Tetragonal LaPt3Sb from first principles

The starting structure is a guess, made by putting other elements into a known structure and scaling its cell.

The geometry is from r2SCAN (our DFT code, 500 eV cutoff) under symmetry constraints. Single-point runs followed with the hybrid HSE06 (our DFT code). Values from PBEsol (our DFT code) and the machine-learned potential PET-OMat-S follow a separate relaxation.

Computing times, on virtual CPUs of a shared AMD EPYC server
Method | k-points | One run
r2SCAN (our DFT code) | 9×9×9 | 54 s on 1 CPU
r2SCAN (VASP) | 9×9×9 | not given
PBEsol (our DFT code) | 9×9×9 | 38 s on 1 CPU
r2SCAN+D3(BJ) (our DFT code) | 9×9×9 | 31 s on 1 CPU
mBEEF (VASP) | 9×9×9 | not given
HSE06 (our DFT code) | 9×9×9 | 62 s on 8 CPUs
HSE12s (our DFT code) | 9×9×9 | 72 s on 8 CPUs
PET-OMat-S | n/a | under 1 s on 1 CPU
One run is the wall time to compute the 5-atom cell from scratch, at fixed geometry with those k-points, plus any analysis of its bands, orbitals and charges, which differs between methods.

HSE06 tends to make a metal's bands too wide and its moments too large, so a GGA is often nearer to measurement. The density of states is a broadened average over interpolated bands, and can be 20% or more from the value at the Fermi level itself.

data_LaPt3Sb
_symmetry_space_group_name_H-M 'I4mm'
_symmetry_Int_Tables_number 107
_cell_length_a 4.216
_cell_length_b 4.216
_cell_length_c 11.815
_cell_angle_alpha 90
_cell_angle_beta 90
_cell_angle_gamma 90
loop_
_atom_site_label
_atom_site_fract_x
_atom_site_fract_y
_atom_site_fract_z
Sb1 0 0 0.3741
La1 0 0 0.0207
Pt1 0 0 0.5905
Pt2 0 0.5 0.2429

At 0 K, PBEsol finds no imaginary vibration at the zone centre.

Property | r2SCAN | HSE06 | PBEsol | PET-OMat-S
Formation energy (eV/atom) | −0.884 | n/a | −0.783 | −0.797
Volume per atom (Å³) | 21.00 | n/a | 20.48 | 21.35
Bulk modulus (GPa) | n/a | n/a | 141 | 122
Density of states at E_F (states/eV per atom) | 0.50 | 0.43 | 0.51 | n/a
Shear modulus (GPa) | n/a | n/a | 44 | 34
Debye temperature from elasticity (K) | n/a | n/a | 220 | 196
Highest phonon at Γ (cm⁻¹) | n/a | n/a | 232 | 219

It has no band gap in r2SCAN. It has none in HSE06 or HSE12s either.